Relaxed point defects in Al13O20 (C2/m)

Each is one defect in a periodic cell, named by the atoms that it adds and removes. Nearby atoms may have rearranged, and its site needn't be the most stable one. Unless it was free, the lattice is the bulk crystal's, which may come from another functional.

One interstitial He atom (Al39HeO60, net moment 3 μB), relaxed in r2SCAN with the lattice free:
100
Lattice="0 -8.704 0 5.9062 13.056 -0.0185 -2.3852 0 18.5089" pbc="T T T"
O 3.951 7.253 0.349
O 3.952 1.45 0.35
O 3.952 4.352 0.35
Al 2.122 -1.451 0.991
Al 2.122 1.45 0.99
Al 2.122 4.352 0.99
O 0.283 -7.254 1.321
O 0.283 -4.352 1.321
O 0.283 -1.451 1.322
Al 5.248 4.352 1.592
Al 5.248 7.253 1.589
Al 5.248 10.155 1.592
O 2.439 0.001 2.128
O 2.442 2.901 2.127
O 2.439 5.802 2.128
O 4.849 4.351 3.299
O 4.844 7.253 3.293
O 4.849 10.156 3.299
Al 2.049 -2.902 3.839
Al 2.049 0.001 3.839
Al 2.055 2.901 3.837
O 1.115 -4.355 4.144
O 1.115 -1.451 4.143
O 1.115 1.453 4.144
Al 5.17 5.803 4.436
Al 5.17 8.704 4.436
Al 5.178 11.605 4.444
O 3.338 2.901 5.092
O 3.333 5.8 5.088
O 3.333 8.707 5.088
O -0.559 -5.803 5.776
O -0.546 -2.905 5.794
O -0.546 0.004 5.794
Al 3.523 1.449 6.461
Al 3.523 4.354 6.461
Al 3.507 7.253 6.465
O 1.679 -1.451 6.874
O 1.686 1.456 6.879
O 1.686 4.346 6.879
Al 0.708 2.901 7.046
Al 0.721 -2.903 7.092
Al 0.721 0.002 7.092
O 3.872 2.901 7.563
O 3.838 5.805 7.562
O 3.838 8.702 7.562
O -0.202 -5.803 8.544
O -0.126 -2.907 8.608
O -0.126 0.005 8.608
He 1.942 2.901 9.133
Al 4.691 5.79 9.237
Al 4.691 8.716 9.237
Al -1.165 -1.451 9.264
O 3.668 4.351 9.902
O 3.648 7.253 9.889
O 3.668 10.156 9.902
O -0.319 -4.36 10.917
O -0.317 -1.451 10.932
O -0.319 1.459 10.917
Al 2.81 1.45 11.415
Al 2.81 4.352 11.415
Al 2.8 7.253 11.406
O 1.84 0.003 11.614
O 1.846 2.901 11.631
O 1.84 5.8 11.614
Al 0.008 -2.905 12.022
Al 0.008 0.003 12.022
Al 0.008 2.901 12.026
O 4.079 4.354 12.7
O 4.073 7.253 12.695
O 4.079 10.153 12.7
O 0.19 -4.353 13.397
O 0.191 -1.451 13.401
O 0.19 1.452 13.397
Al -1.648 -7.253 14.047
Al -1.648 -4.352 14.047
Al -1.643 -1.451 14.05
O 2.413 2.901 14.348
O 2.411 5.802 14.344
O 2.411 8.704 14.344
Al 1.475 1.451 14.648
Al 1.475 4.352 14.648
Al 1.474 7.253 14.649
O -1.323 -5.803 15.189
O -1.321 -2.902 15.191
O -1.321 0.001 15.191
O 1.086 -1.451 16.36
O 1.086 1.451 16.36
O 1.086 4.352 16.36
Al -1.722 -5.803 16.895
Al -1.723 -2.901 16.896
Al -1.723 0 16.896
O 3.243 5.803 17.167
O 3.243 8.704 17.167
O 3.243 11.605 17.167
Al 1.403 0 17.497
Al 1.404 2.901 17.497
Al 1.403 5.803 17.497
O -0.426 -2.901 18.138
O -0.426 0 18.138
O -0.426 2.901 18.137
